Relaxed structures: In0.5625Ga0.4375As/In0.125Ga0.875As0.4375Sb0.5625 on InP(001)

Each layer is strained to the substrate's lattice, and an alloy is one quasirandom cell.

A superlattice of the two layers (As35Ga31In17Sb13), relaxed in r2SCAN:
96
Lattice="8.3226 0 0 0 8.3226 0 0 0 35.8055" pbc="T T T"
In 4.204 0.013 0.78
In 8.289 0.07 0.836
In 0.001 4.087 0.757
Ga 4.187 4.147 0.76
As 2.186 4.22 2.188
As 6.163 4.121 2.257
As 2.099 8.242 2.335
As 6.23 0.035 2.445
Ga 2.101 6.179 3.67
Ga 6.235 6.18 3.67
In 2.113 2.124 3.759
Ga 6.212 2.142 3.752
As 0.003 6.135 5.031
As 4.17 6.143 5.054
As 4.275 2.174 5.23
As 8.215 2.184 5.173
Ga 4.199 4.211 6.583
Ga 8.289 4.204 6.566
In 4.2 8.269 6.598
In 8.282 8.28 6.586
As 2.081 4.173 7.885
As 6.246 4.272 8.003
As 2.086 0.005 8.097
As 6.234 8.216 8.214
In 6.23 2.142 9.574
In 2.103 2.156 9.571
In 2.1 6.182 9.566
Ga 6.233 6.182 9.564
As 8.217 6.206 10.984
As 0.004 2.097 11.119
As 4.275 6.132 11.058
As 4.167 2.198 11.189
Ga 4.211 4.211 12.598
In 8.275 4.203 12.643
In 4.195 8.283 12.582
In 8.28 8.264 12.59
As 2.197 4.287 14.004
As 2.079 8.193 14.112
As 6.123 4.179 14.16
As 6.234 8.309 14.223
In 2.097 2.116 15.467
Ga 6.2 2.094 15.521
Ga 2.127 6.198 15.537
Ga 6.193 6.231 15.58
As 8.22 2.181 16.899
As 0.013 6.142 16.864
As 4.237 2.069 16.987
As 4.142 6.256 17.01
Ga 4.188 4.136 18.338
Ga 8.27 4.167 18.332
Ga 4.121 0.037 18.391
In 0.055 8.318 18.356
Sb 2.071 4.061 19.845
As 2.176 0.125 19.873
Sb 6.223 4.162 19.982
Sb 6.163 8.313 20.003
In 2.168 6.343 21.391
Ga 2.097 1.997 21.471
Ga 6.236 2.062 21.567
Ga 6.134 6.247 21.552
As 0.021 2.011 22.914
As 4.146 2.045 22.915
As 4.202 6.282 23.02
Sb 8.266 6.271 23.033
Ga 4.157 4.139 24.24
Ga 0.004 4.008 24.349
Ga 4.167 0.032 24.414
Ga 8.315 0.114 24.517
As 2.111 0.048 25.849
Sb 2.124 4.129 25.845
As 6.206 0.054 25.856
Sb 6.198 4.116 25.86
Ga 2.094 6.345 27.254
Ga 6.219 6.359 27.273
Ga 2.187 1.993 27.364
Ga 6.119 1.971 27.38
As 4.15 2.008 28.847
Sb 8.314 2.071 28.807
Sb 0.007 6.254 28.818
Sb 4.143 6.297 28.879
Ga 4.168 4.025 30.243
Ga 4.102 0.127 30.428
Ga 8.289 4.15 30.354
In 0.089 0.016 30.633
Sb 2.107 4.053 31.837
Sb 6.189 4.108 31.921
As 2.263 0.148 32.048
Sb 6.089 0.036 32.115
Ga 6.066 6.179 33.515
In 2.259 6.286 33.456
Ga 2.139 2.074 33.573
Ga 6.216 2.125 33.664
As 0.036 2.055 34.926
Sb 8.24 6.264 34.911
As 4.157 2.183 35.065
As 4.253 6.138 35.131
